Relaxed structures from a DFT study of Ru(Me-amd) adsorbed on Al-terminated RuAl(100)

They can include metastable forms and reference structures, such as a clean host or a free molecule. Learned potentials proposed many of the starting structures, and made any amorphous part.

A slab (Al48C4H9N2Ru37), relaxed in rev-vdW-DF2 with the first 48 atoms held:
100
Lattice="10.7907 0 0 -4.1503 9.9606 0 0 0 27.5" pbc="T T F"
Al 0 0 6
Al 4.15 0.83 6
Al 8.3 1.66 6
Al 1.66 2.49 6
Al 5.81 3.32 6
Al -0.83 4.15 6
Al 3.32 4.98 6
Al 7.471 5.81 6
Al 0.83 6.64 6
Al 4.98 7.471 6
Al -1.66 8.3 6
Al 2.49 9.131 6
Ru 2.075 0.415 7.496
Ru 6.225 1.245 7.496
Ru -0.415 2.075 7.496
Ru 3.735 2.905 7.496
Ru 7.886 3.735 7.496
Ru 1.245 4.565 7.496
Ru 5.395 5.395 7.496
Ru -1.245 6.225 7.496
Ru 2.905 7.056 7.496
Ru 7.055 7.886 7.496
Ru 0.415 8.716 7.496
Ru 4.565 9.546 7.496
Al 0 0 8.993
Al 4.15 0.83 8.993
Al 8.3 1.66 8.993
Al 1.66 2.49 8.993
Al 5.81 3.32 8.993
Al -0.83 4.15 8.993
Al 3.32 4.98 8.993
Al 7.471 5.81 8.993
Al 0.83 6.64 8.993
Al 4.98 7.471 8.993
Al -1.66 8.3 8.993
Al 2.49 9.131 8.993
Ru 2.075 0.415 10.489
Ru 6.225 1.245 10.489
Ru -0.415 2.075 10.489
Ru 3.735 2.905 10.489
Ru 7.886 3.735 10.489
Ru 1.245 4.565 10.489
Ru 5.395 5.395 10.489
Ru -1.245 6.225 10.489
Ru 2.905 7.056 10.489
Ru 7.055 7.886 10.489
Ru 0.415 8.716 10.489
Ru 4.565 9.546 10.489
Al -0.003 0.02 11.973
Al 4.155 0.814 11.979
Al 8.302 1.659 11.972
Al 1.659 2.476 11.968
Al 5.808 3.323 11.973
Al -0.827 4.141 11.97
Al 3.344 4.988 11.975
Al 7.462 5.809 11.972
Al 0.842 6.645 11.976
Al 4.962 7.462 11.972
Al -1.66 8.313 11.974
Al 2.475 9.127 11.981
Ru -1.242 6.227 13.412
Ru 2.075 0.406 13.544
Ru 6.225 1.243 13.546
Ru 3.743 2.904 13.526
Ru 7.891 3.743 13.494
Ru 1.254 4.553 13.484
Ru 7.038 7.886 13.482
Ru 4.559 9.551 13.528
Ru -0.42 2.109 13.567
Ru 5.436 5.405 13.58
Ru 2.89 7.049 13.558
Ru 0.392 8.678 13.572
Al 10.785 0.002 14.785
Al 4.142 0.826 14.793
Al 8.301 1.684 14.798
Al 1.664 2.497 14.796
Al 5.832 3.327 14.801
Al 3.327 4.973 14.789
Al 4.983 7.479 14.8
Al 2.489 9.123 14.799
Al -0.835 4.242 14.902
Al 7.582 5.845 14.911
Al 0.824 6.555 14.908
Al -1.741 8.287 14.891
Ru -1.18 6.367 16.334
H 8.194 3.498 17.73
H 0.019 9.248 17.921
H 6.967 4.75 18.041
N -1.772 5.375 18.079
H -1.747 9.326 18.144
N -0.856 7.378 18.154
C 7.98 4.397 18.324
C -0.826 8.793 18.456
C -1.79 6.575 18.685
H 7.102 7.408 19.226
H 7.955 4.1 19.387
H -0.676 8.972 19.536
C -2.793 6.993 19.719
H 7.676 6.14 20.33
H -2.385 7.77 20.378

A slab (Al48C4H9N2Ru37), relaxed in rev-vdW-DF2 with the first 48 atoms held:
100
Lattice="10.7907 0 0 -4.1503 9.9606 0 0 0 27.5" pbc="T T F"
Al 0 0 6
Al 4.15 0.83 6
Al 8.3 1.66 6
Al 1.66 2.49 6
Al 5.81 3.32 6
Al -0.83 4.15 6
Al 3.32 4.98 6
Al 7.471 5.81 6
Al 0.83 6.64 6
Al 4.98 7.471 6
Al -1.66 8.3 6
Al 2.49 9.131 6
Ru 2.075 0.415 7.496
Ru 6.225 1.245 7.496
Ru -0.415 2.075 7.496
Ru 3.735 2.905 7.496
Ru 7.886 3.735 7.496
Ru 1.245 4.565 7.496
Ru 5.395 5.395 7.496
Ru -1.245 6.225 7.496
Ru 2.905 7.056 7.496
Ru 7.055 7.886 7.496
Ru 0.415 8.716 7.496
Ru 4.565 9.546 7.496
Al 0 0 8.993
Al 4.15 0.83 8.993
Al 8.3 1.66 8.993
Al 1.66 2.49 8.993
Al 5.81 3.32 8.993
Al -0.83 4.15 8.993
Al 3.32 4.98 8.993
Al 7.471 5.81 8.993
Al 0.83 6.64 8.993
Al 4.98 7.471 8.993
Al -1.66 8.3 8.993
Al 2.49 9.131 8.993
Ru 2.075 0.415 10.489
Ru 6.225 1.245 10.489
Ru -0.415 2.075 10.489
Ru 3.735 2.905 10.489
Ru 7.886 3.735 10.489
Ru 1.245 4.565 10.489
Ru 5.395 5.395 10.489
Ru -1.245 6.225 10.489
Ru 2.905 7.056 10.489
Ru 7.055 7.886 10.489
Ru 0.415 8.716 10.489
Ru 4.565 9.546 10.489
Al 10.776 0.001 11.967
Al 4.157 0.816 11.986
Al 8.294 1.654 11.969
Al 1.667 2.49 11.953
Al 5.807 3.312 11.97
Al -0.837 4.179 11.974
Al 3.327 4.966 11.967
Al 7.5 5.815 11.974
Al 0.834 6.643 11.984
Al 4.979 7.476 11.952
Al -1.659 8.305 11.985
Al 2.474 9.131 11.985
Ru 2.083 0.437 13.508
Ru 6.213 1.227 13.525
Ru -0.426 2.082 13.501
Ru 7.896 3.75 13.525
Ru 1.253 4.551 13.494
Ru 5.406 5.387 13.501
Ru 2.923 7.071 13.507
Ru 7.04 7.887 13.496
Ru 0.403 8.698 13.5
Ru 3.743 2.865 13.555
Ru -1.192 6.304 13.646
Ru 4.525 9.537 13.552
Al 10.77 0.012 14.76
Al 8.276 1.66 14.779
Al 1.649 2.489 14.771
Al 5.821 3.297 14.78
Al -0.811 4.147 14.782
Al 3.338 4.967 14.761
Al 7.46 5.825 14.782
Al 4.983 7.46 14.771
Al 0.981 6.534 14.921
Al -1.822 8.399 14.929
Al 4.182 0.757 14.978
Al 2.415 9.13 14.978
Ru 0.089 8.236 16.313
N 4.337 0.551 16.928
N 2.199 9.213 16.928
H 2.719 1.867 17.107
H 4.098 8.355 17.11
C 1.054 9.644 17.591
C 3.329 1.223 17.758
C 3.233 8.579 17.753
H 2.912 7.633 18.219
H 2.642 0.531 18.27
H 3.807 1.88 18.506
H 3.591 9.265 18.54
C 0.982 9.526 19.094
H 1.425 8.584 19.435
H -0.054 9.555 19.445
H 5.677 0.392 19.586

A slab (Al48C4H9N2Ru37), relaxed in rev-vdW-DF2 with the first 48 atoms held:
100
Lattice="10.7907 0 0 -4.1503 9.9606 0 0 0 27.5" pbc="T T F"
Al 0 0 6
Al 4.15 0.83 6
Al 8.3 1.66 6
Al 1.66 2.49 6
Al 5.81 3.32 6
Al -0.83 4.15 6
Al 3.32 4.98 6
Al 7.471 5.81 6
Al 0.83 6.64 6
Al 4.98 7.471 6
Al -1.66 8.3 6
Al 2.49 9.131 6
Ru 2.075 0.415 7.496
Ru 6.225 1.245 7.496
Ru -0.415 2.075 7.496
Ru 3.735 2.905 7.496
Ru 7.886 3.735 7.496
Ru 1.245 4.565 7.496
Ru 5.395 5.395 7.496
Ru -1.245 6.225 7.496
Ru 2.905 7.056 7.496
Ru 7.055 7.886 7.496
Ru 0.415 8.716 7.496
Ru 4.565 9.546 7.496
Al 0 0 8.993
Al 4.15 0.83 8.993
Al 8.3 1.66 8.993
Al 1.66 2.49 8.993
Al 5.81 3.32 8.993
Al -0.83 4.15 8.993
Al 3.32 4.98 8.993
Al 7.471 5.81 8.993
Al 0.83 6.64 8.993
Al 4.98 7.471 8.993
Al -1.66 8.3 8.993
Al 2.49 9.131 8.993
Ru 2.075 0.415 10.489
Ru 6.225 1.245 10.489
Ru -0.415 2.075 10.489
Ru 3.735 2.905 10.489
Ru 7.886 3.735 10.489
Ru 1.245 4.565 10.489
Ru 5.395 5.395 10.489
Ru -1.245 6.225 10.489
Ru 2.905 7.056 10.489
Ru 7.055 7.886 10.489
Ru 0.415 8.716 10.489
Ru 4.565 9.546 10.489
Al 4.165 0.834 11.98
Al 8.3 1.648 11.974
Al 1.678 2.499 11.971
Al 5.799 3.316 11.975
Al -0.822 4.152 11.973
Al 3.297 4.972 11.975
Al 7.468 5.819 11.971
Al 0.832 6.638 11.973
Al 4.981 7.485 11.968
Al -1.662 8.301 11.972
Al 2.486 9.146 11.979
Al 6.643 9.94 11.973
Ru 7.882 3.734 13.416
Ru 2.081 0.409 13.527
Ru -0.398 2.074 13.482
Ru 5.386 5.408 13.484
Ru -1.251 6.217 13.496
Ru 2.897 7.057 13.526
Ru 0.415 8.718 13.547
Ru 4.565 9.555 13.546
Ru 6.247 1.281 13.569
Ru 3.75 2.911 13.556
Ru 1.206 4.556 13.578
Ru 7.061 7.852 13.567
Al 4.152 0.838 14.799
Al 1.657 2.482 14.799
Al 3.315 4.988 14.788
Al 0.809 6.633 14.8
Al 4.977 7.463 14.796
Al -1.662 8.277 14.799
Al 2.498 9.135 14.793
Al -4.144 9.959 14.786
Al 8.379 1.676 14.891
Al 5.814 3.404 14.907
Al -0.934 4.115 14.91
Al 7.473 5.718 14.905
Ru 7.824 3.595 16.332
H -1.423 6.38 17.743
H 6.463 0.77 17.878
H 8.221 0.613 18.129
N 7.415 2.599 18.141
N 8.44 4.552 18.089
H -0.266 5.067 18.075
C -1.263 5.473 18.343
C 7.319 1.184 18.43
C 8.396 3.343 18.675
H -0.648 2.22 19.209
H -1.238 5.774 19.406
H 7.144 1.005 19.506
C 9.372 2.841 19.698
H -0.912 3.665 20.214
H 8.868 2.21 20.443

A slab (Al48C4H9N2Ru37), relaxed in rev-vdW-DF2 with the first 48 atoms held:
100
Lattice="10.7907 0 0 -4.1503 9.9606 0 0 0 27.5" pbc="T T F"
Al 0 0 6
Al 4.15 0.83 6
Al 8.3 1.66 6
Al 1.66 2.49 6
Al 5.81 3.32 6
Al -0.83 4.15 6
Al 3.32 4.98 6
Al 7.471 5.81 6
Al 0.83 6.64 6
Al 4.98 7.471 6
Al -1.66 8.3 6
Al 2.49 9.131 6
Ru 2.075 0.415 7.496
Ru 6.225 1.245 7.496
Ru -0.415 2.075 7.496
Ru 3.735 2.905 7.496
Ru 7.886 3.735 7.496
Ru 1.245 4.565 7.496
Ru 5.395 5.395 7.496
Ru -1.245 6.225 7.496
Ru 2.905 7.056 7.496
Ru 7.055 7.886 7.496
Ru 0.415 8.716 7.496
Ru 4.565 9.546 7.496
Al 0 0 8.993
Al 4.15 0.83 8.993
Al 8.3 1.66 8.993
Al 1.66 2.49 8.993
Al 5.81 3.32 8.993
Al -0.83 4.15 8.993
Al 3.32 4.98 8.993
Al 7.471 5.81 8.993
Al 0.83 6.64 8.993
Al 4.98 7.471 8.993
Al -1.66 8.3 8.993
Al 2.49 9.131 8.993
Ru 2.075 0.415 10.489
Ru 6.225 1.245 10.489
Ru -0.415 2.075 10.489
Ru 3.735 2.905 10.489
Ru 7.886 3.735 10.489
Ru 1.245 4.565 10.489
Ru 5.395 5.395 10.489
Ru -1.245 6.225 10.489
Ru 2.905 7.056 10.489
Ru 7.055 7.886 10.489
Ru 0.415 8.716 10.489
Ru 4.565 9.546 10.489
Al 10.781 0.006 11.98
Al 4.17 0.841 11.962
Al 8.292 1.66 11.982
Al 1.66 2.497 11.973
Al 5.804 3.315 11.979
Al -0.832 4.153 11.971
Al 3.305 4.97 11.977
Al 7.469 5.808 11.956
Al 0.83 6.633 11.97
Al 4.972 7.494 11.975
Al -1.65 8.275 11.961
Al 2.517 9.139 11.981
Ru -0.434 2.096 13.436
Ru 2.102 0.412 13.467
Ru 6.234 1.248 13.538
Ru 7.912 3.759 13.531
Ru 1.201 4.535 13.539
Ru 5.375 5.393 13.516
Ru -1.239 6.178 13.536
Ru 2.908 7.061 13.529
Ru 7.058 7.879 13.499
Ru 0.429 8.715 13.519
Ru 3.702 2.893 13.568
Ru 4.61 9.607 13.641
Al -1.645 8.271 14.746
Al 4.152 0.825 14.798
Al 5.811 3.328 14.779
Al 3.275 4.97 14.793
Al 7.453 5.819 14.76
Al 0.827 6.619 14.778
Al 4.992 7.463 14.787
Al 2.493 9.136 14.799
Al 8.251 1.761 14.924
Al 1.552 2.446 14.883
Al -4 9.878 14.881
Al -0.833 4.125 15.15
Ru -0.477 1.75 16.245
N -0.822 4.682 17.096
H 8.177 5.773 17.094
H -1.19 6.787 17.392
C -1.625 5.788 17.595
N 0.362 2.818 17.752
C -0.001 4.081 17.976
H 1.551 1.168 18.209
H 2.408 2.72 18.369
C 1.439 2.212 18.53
H -1.83 5.701 18.673
H 0.347 5.889 19.118
H 1.641 4.679 19.221
C 0.55 4.815 19.173
H 1.217 2.213 19.61
H 0.136 4.429 20.119

A slab (Al48C4H9N2Ru37), relaxed in rev-vdW-DF2 with the first 48 atoms held:
100
Lattice="10.7907 0 0 -4.1503 9.9606 0 0 0 27.5" pbc="T T F"
Al 0 0 6
Al 4.15 0.83 6
Al 8.3 1.66 6
Al 1.66 2.49 6
Al 5.81 3.32 6
Al -0.83 4.15 6
Al 3.32 4.98 6
Al 7.471 5.81 6
Al 0.83 6.64 6
Al 4.98 7.471 6
Al -1.66 8.3 6
Al 2.49 9.131 6
Ru 2.075 0.415 7.496
Ru 6.225 1.245 7.496
Ru -0.415 2.075 7.496
Ru 3.735 2.905 7.496
Ru 7.886 3.735 7.496
Ru 1.245 4.565 7.496
Ru 5.395 5.395 7.496
Ru -1.245 6.225 7.496
Ru 2.905 7.056 7.496
Ru 7.055 7.886 7.496
Ru 0.415 8.716 7.496
Ru 4.565 9.546 7.496
Al 0 0 8.993
Al 4.15 0.83 8.993
Al 8.3 1.66 8.993
Al 1.66 2.49 8.993
Al 5.81 3.32 8.993
Al -0.83 4.15 8.993
Al 3.32 4.98 8.993
Al 7.471 5.81 8.993
Al 0.83 6.64 8.993
Al 4.98 7.471 8.993
Al -1.66 8.3 8.993
Al 2.49 9.131 8.993
Ru 2.075 0.415 10.489
Ru 6.225 1.245 10.489
Ru -0.415 2.075 10.489
Ru 3.735 2.905 10.489
Ru 7.886 3.735 10.489
Ru 1.245 4.565 10.489
Ru 5.395 5.395 10.489
Ru -1.245 6.225 10.489
Ru 2.905 7.056 10.489
Ru 7.055 7.886 10.489
Ru 0.415 8.716 10.489
Ru 4.565 9.546 10.489
Al 4.143 0.859 11.974
Al 8.307 1.647 11.967
Al 1.689 2.495 11.974
Al 5.814 3.322 11.985
Al -0.833 4.156 11.953
Al 3.322 4.985 11.984
Al 7.455 5.811 11.986
Al 0.814 6.641 11.967
Al 4.987 7.455 11.985
Al -1.667 8.294 11.97
Al 2.496 9.132 11.952
Al 6.638 9.953 11.969
Ru 2.085 0.431 13.525
Ru 6.233 1.231 13.497
Ru -0.404 2.068 13.501
Ru 7.903 3.752 13.508
Ru 1.228 4.567 13.494
Ru 5.384 5.377 13.5
Ru 2.913 7.078 13.506
Ru 7.043 7.867 13.525
Ru 0.403 8.722 13.501
Ru 3.787 2.985 13.646
Ru -1.286 6.217 13.556
Ru 4.572 9.506 13.551
Al 4.168 0.826 14.782
Al 8.319 1.646 14.76
Al 1.65 2.507 14.782
Al -0.827 4.14 14.772
Al 0.811 6.652 14.762
Al -1.685 8.302 14.781
Al 2.479 9.129 14.771
Al -4.142 9.938 14.778
Al 5.964 3.207 14.931
Al 3.165 5.079 14.918
Al 7.39 5.813 14.978
Al 5.008 7.402 14.978
Ru 5.08 4.908 16.313
N 7.13 5.873 16.928
N 5.168 7.247 16.927
H -1.841 4.853 17.108
H 3.675 8.7 17.109
C 5.997 6.348 17.59
C 8.13 5.191 17.76
C 4.191 7.968 17.75
H 3.422 7.318 18.199
H 7.742 4.304 18.284
H -2.222 5.886 18.497
H 4.688 8.542 18.55
C 5.911 6.237 19.093
H 6.329 5.289 19.447
H 4.87 6.291 19.429
H 6.468 7.054 19.587
